Relaxed surfaces of YAu3Zn2 (P63/mmc)

Miller indices refer to the conventional cell with roughly a = 4.5 Å, c = 12.8 Å. A slab's termination, or an adsorbate's site, needn't be the most stable one. Unless it was free, the lattice is the bulk crystal's, which may come from another functional.

A (0001) slab (12 Au, 4 Y and 8 Zn atoms), relaxed in r2SCAN:
24
Lattice="4.4649 0 0 0 7.7335 0 0 0 28.1699" pbc="T T F"
Au 0 0.004 8.09
Zn 2.232 6.375 8.669
Zn 0 2.612 8.817
Au 2.232 1.359 9.24
Au 0 5.112 9.265
Y 2.232 3.895 10.844
Y 0 0.002 10.916
Au 2.232 1.31 12.401
Au 0 5.166 12.438
Zn 0 2.583 13.029
Zn 2.232 6.465 13.016
Au 0 0.004 14.11
Au 2.232 3.863 14.06
Zn 2.232 1.283 15.141
Zn 0 5.135 15.154
Au 2.232 6.435 15.732
Au 0 2.557 15.769
Y 2.232 3.865 17.254
Y 0 7.705 17.326
Au 0 2.508 18.93
Au 2.232 6.488 18.905
Zn 2.232 1.255 19.353
Zn 0 5.225 19.501
Au 2.232 3.862 20.08

A (0001) slab with H added as an adsorbate (24 Au, 1 H, 8 Y and 16 Zn atoms), relaxed in r2SCAN with the first 34 atoms held:
49
Lattice="4.4649 7.7335 0 -4.4649 7.7335 0 0 0 28.1699" pbc="T T F"
Au 0 0.004 6.84
Au 0 7.738 6.84
Zn -2.232 6.375 7.419
Zn 2.232 6.375 7.419
Zn 0 2.612 7.567
Zn 0 10.346 7.567
Au 0 5.112 8.015
Au -2.232 9.093 7.99
Au 2.232 9.093 7.99
Au 0 12.846 8.015
Y -2.232 3.895 9.594
Y 2.232 3.895 9.594
Y 0 0.002 9.666
Y 0 7.736 9.666
Au 0 5.166 11.188
Au -2.232 9.043 11.151
Au 2.232 9.043 11.151
Au 0 12.899 11.188
Zn 0 2.583 11.779
Zn -2.232 6.465 11.766
Zn 2.232 6.465 11.766
Zn 0 10.317 11.779
Au -2.232 11.597 12.81
Au 2.232 11.597 12.81
Au 0 0.004 12.86
Au 0 7.737 12.86
Zn 0 5.135 13.904
Zn -2.232 9.017 13.891
Zn 2.232 9.017 13.891
Zn 0 12.869 13.904
Au 0 2.557 14.519
Au -2.232 6.435 14.482
Au 2.232 6.435 14.482
Au 0 10.29 14.519
Y -2.223 3.874 15.99
Y 2.204 3.866 15.993
Y 0.002 7.692 16.082
Y 0.013 15.434 16.105
Au -0.008 10.299 17.623
Au 0 2.503 17.714
Au -2.173 6.503 17.664
Au 2.192 6.546 17.731
Zn -2.206 9.005 18.063
Zn 2.183 9.055 18.082
Zn 0.036 12.877 18.226
H -0.517 14.565 18.225
Zn 0.042 5.247 18.286
Au -2.188 3.904 18.81
Au -2.229 11.593 18.826

A (0001) slab with H added as an adsorbate (24 Au, 1 H, 8 Y and 16 Zn atoms), relaxed in r2SCAN with the first 34 atoms held:
49
Lattice="4.4649 7.7335 0 -4.4649 7.7335 0 0 0 28.1699" pbc="T T F"
Au 0 0.004 6.84
Au 0 7.738 6.84
Zn -2.232 6.375 7.419
Zn 2.232 6.375 7.419
Zn 0 2.612 7.567
Zn 0 10.346 7.567
Au 0 5.112 8.015
Au -2.232 9.093 7.99
Au 2.232 9.093 7.99
Au 0 12.846 8.015
Y -2.232 3.895 9.594
Y 2.232 3.895 9.594
Y 0 0.002 9.666
Y 0 7.736 9.666
Au 0 5.166 11.188
Au -2.232 9.043 11.151
Au 2.232 9.043 11.151
Au 0 12.899 11.188
Zn 0 2.583 11.779
Zn -2.232 6.465 11.766
Zn 2.232 6.465 11.766
Zn 0 10.317 11.779
Au -2.232 11.597 12.81
Au 2.232 11.597 12.81
Au 0 0.004 12.86
Au 0 7.737 12.86
Zn 0 5.135 13.904
Zn -2.232 9.017 13.891
Zn 2.232 9.017 13.891
Zn 0 12.869 13.904
Au 0 2.557 14.519
Au -2.232 6.435 14.482
Au 2.232 6.435 14.482
Au 0 10.29 14.519
Y -2.205 3.875 15.99
Y 2.205 3.875 15.99
Y 0 7.689 16.089
Y 0 15.438 16.112
Au 0 10.312 17.608
Au 0 2.507 17.73
Au -2.179 6.538 17.694
Au 2.179 6.538 17.694
Zn -2.19 9.039 18.071
Zn 2.19 9.039 18.071
Zn 0 12.865 18.203
H 0 14.556 18.212
Zn 0 5.245 18.316
Au -2.218 3.896 18.816
Au 2.218 3.896 18.816

A (0001) slab with H added as an adsorbate (24 Au, 1 H, 8 Y and 16 Zn atoms), relaxed in r2SCAN with the first 34 atoms held:
49
Lattice="4.4649 7.7335 0 -4.4649 7.7335 0 0 0 28.1699" pbc="T T F"
Au 0 0.004 6.84
Au 0 7.738 6.84
Zn -2.232 6.375 7.419
Zn 2.232 6.375 7.419
Zn 0 2.612 7.567
Zn 0 10.346 7.567
Au 0 5.112 8.015
Au -2.232 9.093 7.99
Au 2.232 9.093 7.99
Au 0 12.846 8.015
Y -2.232 3.895 9.594
Y 2.232 3.895 9.594
Y 0 0.002 9.666
Y 0 7.736 9.666
Au 0 5.166 11.188
Au -2.232 9.043 11.151
Au 2.232 9.043 11.151
Au 0 12.899 11.188
Zn 0 2.583 11.779
Zn -2.232 6.465 11.766
Zn 2.232 6.465 11.766
Zn 0 10.317 11.779
Au -2.232 11.597 12.81
Au 2.232 11.597 12.81
Au 0 0.004 12.86
Au 0 7.737 12.86
Zn 0 5.135 13.904
Zn -2.232 9.017 13.891
Zn 2.232 9.017 13.891
Zn 0 12.869 13.904
Au 0 2.557 14.519
Au -2.232 6.435 14.482
Au 2.232 6.435 14.482
Au 0 10.29 14.519
Y -2.223 3.888 16.006
Y 2.223 3.888 16.006
Y 0 7.694 16.085
Y 0 15.41 16.125
Au 0 10.225 17.622
Au 0 2.496 17.679
Au -2.205 6.459 17.679
Au 2.205 6.459 17.679
Zn 0 5.104 18.143
Zn -2.203 8.969 18.119
Zn 2.203 8.969 18.119
Zn 0 12.941 18.219
H 0 0.847 18.304
Au -2.195 11.577 18.829
Au 2.195 11.577 18.829

A (0001) slab with H added as an adsorbate (24 Au, 1 H, 8 Y and 16 Zn atoms), relaxed in r2SCAN with the first 34 atoms held:
49
Lattice="4.4649 7.7335 0 -4.4649 7.7335 0 0 0 28.1699" pbc="T T F"
Au 0 0.004 6.84
Au 0 7.738 6.84
Zn -2.232 6.375 7.419
Zn 2.232 6.375 7.419
Zn 0 2.612 7.567
Zn 0 10.346 7.567
Au 0 5.112 8.015
Au -2.232 9.093 7.99
Au 2.232 9.093 7.99
Au 0 12.846 8.015
Y -2.232 3.895 9.594
Y 2.232 3.895 9.594
Y 0 0.002 9.666
Y 0 7.736 9.666
Au 0 5.166 11.188
Au -2.232 9.043 11.151
Au 2.232 9.043 11.151
Au 0 12.899 11.188
Zn 0 2.583 11.779
Zn -2.232 6.465 11.766
Zn 2.232 6.465 11.766
Zn 0 10.317 11.779
Au -2.232 11.597 12.81
Au 2.232 11.597 12.81
Au 0 0.004 12.86
Au 0 7.737 12.86
Zn 0 5.135 13.904
Zn -2.232 9.017 13.891
Zn 2.232 9.017 13.891
Zn 0 12.869 13.904
Au 0 2.557 14.519
Au -2.232 6.435 14.482
Au 2.232 6.435 14.482
Au 0 10.29 14.519
Y -2.232 3.885 16.021
Y 2.232 3.885 16.006
Y -0.008 7.68 16.1
Y 0.008 15.414 16.1
Au 0.018 2.557 17.638
Au -0.018 10.29 17.638
Au 2.232 6.52 17.66
Au -2.232 6.544 17.755
Zn 2.232 9.042 18.068
Zn -2.232 9.065 18.08
Zn 0.035 5.201 18.282
Zn -0.035 12.935 18.282
Au -2.232 3.89 18.829
Au -2.232 11.584 19.038
H 2.232 4.872 20.317

A (0001) slab with CO added as an adsorbate (24 Au, 1 C, 1 O, 8 Y and 16 Zn atoms), relaxed in r2SCAN with the first 34 atoms held:
50
Lattice="4.4649 7.7335 0 -4.4649 7.7335 0 0 0 28.1699" pbc="T T F"
Au 0 0.004 6.84
Au 0 7.738 6.84
Zn -2.232 6.375 7.419
Zn 2.232 6.375 7.419
Zn 0 2.612 7.567
Zn 0 10.346 7.567
Au 0 5.112 8.015
Au -2.232 9.093 7.99
Au 2.232 9.093 7.99
Au 0 12.846 8.015
Y -2.232 3.895 9.594
Y 2.232 3.895 9.594
Y 0 0.002 9.666
Y 0 7.736 9.666
Au 0 5.166 11.188
Au -2.232 9.043 11.151
Au 2.232 9.043 11.151
Au 0 12.899 11.188
Zn 0 2.583 11.779
Zn -2.232 6.465 11.766
Zn 2.232 6.465 11.766
Zn 0 10.317 11.779
Au -2.232 11.597 12.81
Au 2.232 11.597 12.81
Au 0 0.004 12.86
Au 0 7.737 12.86
Zn 0 5.135 13.904
Zn -2.232 9.017 13.891
Zn 2.232 9.017 13.891
Zn 0 12.869 13.904
Au 0 2.557 14.519
Au -2.232 6.435 14.482
Au 2.232 6.435 14.482
Au 0 10.29 14.519
Y -2.232 3.873 15.995
Y -2.233 11.597 16.022
Y -0.004 7.69 16.08
Y 0.004 15.424 16.08
Au 0.014 2.524 17.659
Au -2.232 6.496 17.691
Au 2.233 6.462 17.656
Au -0.014 10.258 17.659
Zn 2.232 8.993 18.034
Zn -2.232 9.017 18.06
Zn 0.008 5.204 18.212
Zn -0.008 12.937 18.213
Au 2.233 11.587 18.803
Au 2.233 3.87 18.992
C -2.252 11.443 21.025
O -2.284 11.147 22.122

A (0001) slab with CO added as an adsorbate (24 Au, 1 C, 1 O, 8 Y and 16 Zn atoms), relaxed in r2SCAN with the first 34 atoms held:
50
Lattice="4.4649 7.7335 0 -4.4649 7.7335 0 0 0 28.1699" pbc="T T F"
Au 0 0.004 6.84
Au 0 7.738 6.84
Zn -2.232 6.375 7.419
Zn 2.232 6.375 7.419
Zn 0 2.612 7.567
Zn 0 10.346 7.567
Au 0 5.112 8.015
Au -2.232 9.093 7.99
Au 2.232 9.093 7.99
Au 0 12.846 8.015
Y -2.232 3.895 9.594
Y 2.232 3.895 9.594
Y 0 0.002 9.666
Y 0 7.736 9.666
Au 0 5.166 11.188
Au -2.232 9.043 11.151
Au 2.232 9.043 11.151
Au 0 12.899 11.188
Zn 0 2.583 11.779
Zn -2.232 6.465 11.766
Zn 2.232 6.465 11.766
Zn 0 10.317 11.779
Au -2.232 11.597 12.81
Au 2.232 11.597 12.81
Au 0 0.004 12.86
Au 0 7.737 12.86
Zn 0 5.135 13.904
Zn -2.232 9.017 13.891
Zn 2.232 9.017 13.891
Zn 0 12.869 13.904
Au 0 2.557 14.519
Au -2.232 6.435 14.482
Au 2.232 6.435 14.482
Au 0 10.29 14.519
Y -2.232 11.596 16.005
Y 2.232 11.555 16.02
Y 0.027 7.724 16.095
Y 4.438 7.724 16.095
Au -2.232 6.499 17.614
Au 2.232 6.478 17.646
Au -0.015 2.505 17.699
Au 0.015 10.239 17.699
Zn -2.232 8.997 18.082
Zn 0.001 5.232 18.231
Zn -0.001 12.965 18.231
Zn 2.232 8.975 18.299
Au -2.232 3.921 18.839
Au -2.232 11.59 18.823
C 2.232 8.733 20.392
O 2.232 8.618 21.519
